Relaxed structures from a DFT study of the aqueous equilibrium [Cu(H2O)4]⁺ + C7H5N2⁻ ⇌ [Cu(C7H6N2)(OH)] + 3 H2O; ligand, in any protonation state: benzimidazole

They can include metastable forms and fragments. Learned potentials proposed many of the starting structures.

A dissolved species (7 C, 1 Cu, 7 H, 2 N and 1 O atoms, singlet), relaxed in B3LYP-D4 in a continuum of water:
18
pbc="F F F"
Cu 0.964 -2.483 -1.401
C -0.826 0.415 0.911
C -0.995 1.763 1.243
C -0.254 2.685 0.506
C 0.623 2.276 -0.525
C 0.788 0.932 -0.851
C 0.048 -0.004 -0.117
N -0.007 -1.395 -0.203
C -0.868 -1.791 0.726
N -1.381 -0.749 1.414
H -1.673 2.073 2.039
H -0.353 3.75 0.728
H 1.184 3.034 -1.077
H 1.464 0.611 -1.646
H -1.145 -2.824 0.93
O 1.869 -3.514 -2.634
H -2.059 -0.823 2.17
H 2.622 -3.954 -2.214

A dissolved species with 12 outer waters (7 C, 1 Cu, 31 H, 2 N and 13 O atoms, singlet), relaxed in B3LYP-D4 in a continuum of water:
54
pbc="F F F"
Cu -0.052 1.161 0.47
C -2.958 4.037 1.046
C -3.374 5.371 1.121
C -2.385 6.344 0.989
C -1.028 6.001 0.789
C -0.617 4.672 0.715
C -1.602 3.685 0.847
N -1.512 2.295 0.814
C -2.751 1.843 0.986
N -3.644 2.839 1.13
H -4.422 5.632 1.275
H -2.664 7.399 1.041
H -0.287 6.798 0.691
H 0.43 4.4 0.561
H -3.03 0.792 1.01
O 1.218 -0.104 0.019
H -4.659 2.664 1.236
H 1.756 -0.434 0.765
O 4.789 -0.33 -3.348
H 4.862 0.636 -3.378
H 3.917 -0.512 -2.917
O 2.556 -4.637 -0.631
H 1.945 -4.293 -1.318
H 3.256 -3.946 -0.573
O 1.1 -3.826 1.522
H 0.83 -4.545 2.113
H 1.631 -4.247 0.794
O -0.452 -2.221 -0.128
H -0.031 -2.837 0.516
H 0.135 -1.409 -0.089
O -2.915 -1.714 0.97
H -2.027 -1.854 0.553
H -2.727 -1.447 1.882
O 4.198 -2.403 -0.441
H 3.618 -1.893 -1.058
H 5.109 -2.23 -0.772
O 0.776 -3.274 -2.332
H 0.186 -3.582 -3.036
H 0.191 -2.929 -1.609
O 6.561 -1.673 -1.728
H 6.006 -1.115 -2.329
H 7.104 -1.044 -1.23
O -5.156 -0.529 -0.108
H -5.784 -1.254 -0.247
H -4.346 -0.957 0.262
O 2.459 -1.024 -2.093
H 1.893 -1.775 -2.372
H 1.967 -0.602 -1.318
O -6.208 1.677 1.17
H -5.863 0.842 0.766
H -6.547 1.415 2.039
O 2.863 -1.627 1.896
H 2.233 -2.378 1.925
H 3.453 -1.859 1.144
